Relaxed point defects in PdTe (P63/mmc)

Each is one defect in a periodic cell, named by the atoms that it adds and removes. Nearby atoms may have rearranged, and its site needn't be the most stable one. Unless it was free, the lattice is the bulk crystal's, which may come from another functional.

Ru in place of one Pd atom (Pd23RuTe24), relaxed in r2SCAN:
48
Lattice="8.365 0 -5.7385 -4.1825 7.2443 -5.7385 4.1825 7.2443 5.7385" pbc="T T T"
Pd 4.183 7.244 -8.567
Te 4.184 4.825 -7.162
Te 2.087 8.452 -7.162
Te 6.276 8.455 -7.162
Pd 2.091 3.622 -5.739
Pd 6.278 3.619 -5.737
Pd -0.005 7.242 -5.737
Pd 4.183 7.244 -5.722
Pd 6.274 10.872 -5.737
Te 8.366 2.342 -4.363
Te -2.155 6.073 -4.363
Te 6.337 13.318 -4.363
Te 4.177 2.394 -4.305
Te 2.083 6.035 -4.291
Te 6.279 6.031 -4.291
Te -0.015 9.674 -4.305
Te 4.185 9.667 -4.291
Te 8.386 9.664 -4.305
Pd 4.183 0 -2.869
Pd -2.091 3.622 -2.869
Pd 2.062 3.615 -2.864
Pd 6.266 3.593 -2.874
Pd 4.183 7.244 -2.869
Pd 8.386 7.223 -2.864
Pd -0.021 7.266 -2.874
Pd 2.099 10.896 -2.864
Pd 6.303 10.874 -2.874
Te 2.028 1.17 -1.375
Te -0.021 4.825 -1.434
Te 4.18 4.822 -1.448
Te 8.38 4.814 -1.434
Te 10.52 8.416 -1.375
Te 2.086 8.458 -1.448
Te 6.282 8.453 -1.448
Te -0.001 12.147 -1.375
Te 4.188 12.094 -1.434
Ru 0 0 0
Pd 2.091 3.617 -0.001
Pd 6.274 3.622 0
Pd 0 7.244 0
Pd 4.183 7.244 -0.016
Pd 8.37 7.246 -0.001
Pd 2.087 10.87 -0.001
Te 2.089 6.033 1.423
Te 6.278 6.037 1.423
Te 4.181 9.663 1.423
Pd 4.183 7.244 2.828
Pd 2.091 3.622 2.869
